Relaxed point defects in PtSiSb (Pbca)

Each is one defect in a periodic cell, named by the atoms that it adds and removes. Nearby atoms may have rearranged, and its site needn't be the most stable one. Unless it was free, the lattice is the bulk crystal's, which may come from another functional.

One interstitial H atom (HPt32Sb32Si32, charge +1), loosely relaxed in HSE06:
97
Lattice="0 -12.7173 0 0 -6.3586 11.502 -12.6815 -6.3586 0" pbc="T T T"
Si -10.445 -17.415 0.834
Si -11.764 -14.239 0.85
Si -5.428 -14.243 0.843
Si -10.444 -11.054 0.845
Si -4.109 -11.054 0.835
Si -11.771 -7.884 0.842
Si -5.431 -7.884 0.843
Si -4.104 -4.696 0.836
Pt -12.633 -18.352 1.221
Pt -9.585 -15.175 1.235
Pt -12.631 -11.992 1.231
Pt -6.292 -11.994 1.229
Pt -9.585 -8.812 1.236
Pt -3.247 -8.814 1.231
Pt -6.289 -5.635 1.228
Pt -3.243 -2.458 1.229
Sb -7.091 -15.896 1.987
Sb -8.78 -12.71 1.977
Sb -2.447 -12.712 1.964
Sb -7.093 -9.537 1.988
Sb -0.756 -9.535 1.972
Sb -8.779 -6.349 1.973
Sb -2.44 -6.35 1.977
Sb -0.753 -3.177 1.992
Sb -11.952 -19.059 3.735
Sb -10.251 -15.863 3.758
Sb -3.915 -15.868 3.753
Sb -11.959 -12.683 3.755
Sb -5.626 -12.695 3.751
Sb -10.26 -9.505 3.759
Sb -3.925 -9.505 3.75
Sb -5.611 -6.34 3.751
Pt -9.44 -18.337 4.51
Pt -6.404 -15.158 4.516
Pt -0.068 -15.149 4.521
Pt -9.462 -11.974 4.514
Pt -3.137 -11.981 4.501
Pt -6.405 -8.801 4.516
Pt -0.071 -8.791 4.513
Pt -3.122 -5.618 4.517
Si -0.979 -11.018 4.787
Si -7.258 -17.408 4.872
Si -8.586 -14.226 4.882
Si -2.256 -14.232 4.886
Si -7.276 -11.047 4.884
Si -8.585 -7.882 4.888
Si -2.257 -7.871 4.881
Si -0.937 -4.683 4.884
H -11.827 -17.728 5.987
Si -11.759 -20.765 6.609
Si -4.105 -17.6 6.602
Si -11.758 -14.392 6.588
Si -5.425 -14.418 6.605
Si -10.443 -11.225 6.598
Si -4.109 -11.248 6.587
Si -5.411 -8.057 6.601
Si -10.242 -17.598 6.652
Pt -9.556 -19.861 6.986
Pt -12.645 -16.676 6.966
Pt -6.287 -16.67 6.973
Pt -9.568 -13.477 6.971
Pt -3.242 -13.494 6.975
Pt -12.628 -10.299 6.973
Pt -6.279 -10.304 6.972
Pt -3.221 -7.134 6.976
Sb -7.062 -19.137 7.739
Sb -2.442 -15.964 7.734
Sb -7.07 -12.761 7.736
Sb -8.769 -9.608 7.738
Sb -2.445 -9.608 7.737
Sb -0.732 -6.404 7.736
Sb -8.731 -15.884 7.788
Sb -0.774 -12.798 7.774
Sb -11.932 -22.289 9.501
Sb -10.243 -19.119 9.53
Sb -3.906 -19.113 9.514
Sb -11.94 -15.927 9.507
Sb -5.595 -15.933 9.505
Sb -10.249 -12.752 9.512
Sb -3.911 -12.757 9.518
Sb -5.591 -9.57 9.5
Pt -9.44 -23.01 10.261
Pt -6.395 -19.832 10.261
Pt -3.104 -16.651 10.26
Pt -9.448 -16.649 10.266
Pt -6.4 -13.474 10.261
Pt -0.058 -13.476 10.271
Pt -3.097 -10.294 10.259
Pt -0.057 -7.114 10.257
Si -0.918 -17.581 10.641
Si -7.254 -11.223 10.647
Si -8.576 -20.775 10.66
Si -7.261 -17.585 10.651
Si -8.587 -14.399 10.67
Si -2.247 -14.41 10.66
Si -0.919 -11.225 10.655
Si -2.244 -8.047 10.657

One interstitial H atom (HPt32Sb32Si32, charge -1), loosely relaxed in HSE06:
97
Lattice="0 -12.7173 0 0 -6.3586 11.502 -12.6815 -6.3586 0" pbc="T T T"
H -12.109 -15.761 0.065
Si -11.799 -14.398 0.762
Si -10.446 -11.062 0.842
Si -4.096 -11.047 0.839
Si -11.767 -7.869 0.849
Si -5.425 -7.877 0.848
Si -4.086 -4.692 0.84
Si -10.436 -17.396 0.852
Si -5.424 -14.234 0.853
Pt -12.632 -18.339 1.248
Pt -12.627 -12.009 1.22
Pt -6.286 -11.985 1.237
Pt -9.587 -8.81 1.238
Pt -3.241 -8.81 1.243
Pt -6.274 -5.625 1.23
Pt -3.234 -2.444 1.228
Pt -9.551 -15.167 1.263
Sb -7.076 -15.894 2.004
Sb -8.78 -12.703 1.992
Sb -2.438 -12.701 1.983
Sb -7.093 -9.528 1.996
Sb -2.424 -6.351 1.979
Sb -8.772 -6.344 1.984
Sb -0.744 -3.191 1.967
Sb -0.767 -9.534 2.097
Sb -11.954 -19.046 3.762
Sb -3.908 -15.853 3.755
Sb -10.267 -15.843 3.776
Sb -11.955 -12.692 3.752
Sb -5.608 -12.679 3.764
Sb -10.254 -9.505 3.763
Sb -3.915 -9.496 3.77
Sb -5.625 -6.325 3.76
Pt -9.463 -18.319 4.523
Pt -0.071 -15.157 4.482
Pt -6.395 -15.143 4.529
Pt -9.455 -11.97 4.532
Pt -3.114 -11.965 4.523
Pt -6.408 -8.786 4.522
Pt -3.131 -5.609 4.511
Pt -0.067 -8.763 4.591
Si -7.276 -17.391 4.893
Si -8.583 -14.223 4.901
Si -2.243 -14.223 4.885
Si -7.27 -11.039 4.897
Si -0.918 -11.031 4.891
Si -8.594 -7.861 4.892
Si -2.251 -7.853 4.908
Si -0.935 -4.692 4.854
Si -11.763 -20.783 6.586
Si -10.438 -17.581 6.613
Si -4.092 -17.571 6.607
Si -11.751 -14.386 6.644
Si -5.41 -14.405 6.614
Si -10.437 -11.223 6.61
Si -4.091 -11.221 6.611
Si -5.419 -8.044 6.612
Pt -12.619 -10.314 6.922
Pt -9.572 -19.841 6.981
Pt -6.281 -16.654 6.983
Pt -12.614 -16.644 6.999
Pt -9.56 -13.478 6.992
Pt -3.223 -13.478 6.973
Pt -6.275 -10.298 6.981
Pt -3.234 -7.112 6.984
Sb -7.077 -19.119 7.743
Sb -8.772 -15.949 7.748
Sb -2.411 -15.947 7.731
Sb -7.068 -12.76 7.743
Sb -0.727 -12.753 7.695
Sb -8.77 -9.593 7.735
Sb -2.426 -9.582 7.742
Sb -0.734 -6.383 7.738
Sb -11.927 -22.248 9.454
Sb -10.257 -19.103 9.516
Sb -3.905 -19.094 9.522
Sb -11.933 -15.913 9.522
Sb -5.588 -15.917 9.509
Sb -10.24 -12.738 9.523
Sb -3.905 -12.743 9.515
Sb -5.593 -9.556 9.508
Pt -0.076 -13.414 10.188
Pt -9.436 -22.997 10.267
Pt -6.397 -19.819 10.271
Pt -9.439 -16.643 10.271
Pt -3.091 -16.633 10.265
Pt -6.395 -13.46 10.267
Pt -3.1 -10.276 10.263
Pt -0.049 -7.09 10.269
Si -8.588 -20.756 10.675
Si -7.253 -17.57 10.656
Si -0.896 -17.551 10.65
Si -8.584 -14.4 10.663
Si -2.235 -14.39 10.651
Si -7.252 -11.207 10.656
Si -0.915 -11.214 10.65
Si -2.238 -8.031 10.656

One interstitial H atom (HPt32Sb32Si32, atomic moments summing to 0.6 μB), loosely relaxed in HSE06:
97
Lattice="0 -12.7173 0 0 -6.3586 11.502 -12.6815 -6.3586 0" pbc="T T T"
Si -10.436 -17.415 0.84
Si -5.431 -14.244 0.845
Si -4.1 -11.057 0.838
Si -11.775 -7.882 0.844
Si -5.436 -7.884 0.844
Si -4.097 -4.698 0.84
Si -11.768 -14.238 0.853
Si -10.436 -11.056 0.85
Pt -12.628 -18.347 1.219
Pt -9.585 -15.168 1.231
Pt -12.626 -11.988 1.23
Pt -6.286 -11.993 1.23
Pt -9.587 -8.808 1.232
Pt -3.25 -8.81 1.225
Pt -6.283 -5.633 1.228
Pt -3.246 -2.454 1.225
Sb -7.095 -15.893 1.988
Sb -8.773 -12.71 1.985
Sb -2.437 -12.714 1.968
Sb -7.097 -9.535 1.991
Sb -0.761 -9.531 1.973
Sb -2.434 -6.351 1.979
Sb -8.771 -6.35 1.979
Sb -0.757 -3.173 1.991
Sb -11.946 -19.059 3.733
Sb -3.927 -15.866 3.749
Sb -3.934 -9.505 3.744
Sb -5.602 -6.341 3.749
Sb -10.265 -15.864 3.753
Sb -11.949 -12.685 3.753
Sb -5.616 -12.698 3.75
Sb -10.271 -9.507 3.756
Pt -9.434 -18.331 4.51
Pt -6.414 -15.154 4.517
Pt -0.076 -15.146 4.518
Pt -9.455 -11.969 4.519
Pt -3.128 -11.974 4.502
Pt -6.412 -8.798 4.518
Pt -0.08 -8.787 4.511
Pt -3.114 -5.61 4.515
Si -0.968 -11.014 4.792
Si -7.25 -17.408 4.872
Si -8.598 -14.227 4.879
Si -2.264 -14.232 4.883
Si -7.268 -11.047 4.882
Si -8.594 -7.882 4.883
Si -2.266 -7.869 4.877
Si -0.926 -4.683 4.884
H -11.829 -17.741 5.995
Si -11.773 -20.766 6.612
Si -4.093 -17.594 6.606
Si -11.772 -14.396 6.591
Si -5.435 -14.416 6.609
Si -10.433 -11.228 6.607
Si -4.095 -11.242 6.594
Si -5.422 -8.055 6.605
Si -10.243 -17.6 6.652
Pt -9.566 -19.866 6.982
Pt -12.635 -16.68 6.974
Pt -6.279 -16.671 6.97
Pt -9.579 -13.488 6.971
Pt -3.25 -13.499 6.97
Pt -12.617 -10.305 6.973
Pt -6.27 -10.307 6.97
Pt -3.234 -7.135 6.969
Sb -7.076 -19.131 7.744
Sb -2.424 -15.958 7.738
Sb -7.083 -12.757 7.74
Sb -8.756 -9.606 7.744
Sb -2.43 -9.597 7.745
Sb -0.747 -6.404 7.741
Sb -8.72 -15.891 7.792
Sb -0.787 -12.801 7.784
Sb -11.924 -22.292 9.499
Sb -10.257 -19.115 9.522
Sb -3.913 -19.114 9.503
Sb -11.928 -15.931 9.509
Sb -5.586 -15.934 9.501
Sb -3.924 -12.756 9.507
Sb -10.259 -12.75 9.507
Sb -5.584 -9.574 9.495
Pt -9.435 -23.014 10.266
Pt -6.398 -19.836 10.263
Pt -9.44 -16.657 10.273
Pt -3.101 -16.658 10.262
Pt -6.406 -13.478 10.263
Pt -0.064 -13.481 10.276
Pt -3.095 -10.301 10.262
Pt -0.062 -7.119 10.26
Si -7.252 -17.587 10.648
Si -0.912 -17.583 10.634
Si -2.257 -14.409 10.648
Si -7.249 -11.225 10.644
Si -0.912 -11.227 10.649
Si -2.251 -8.049 10.649
Si -8.584 -20.771 10.651
Si -8.596 -14.4 10.661
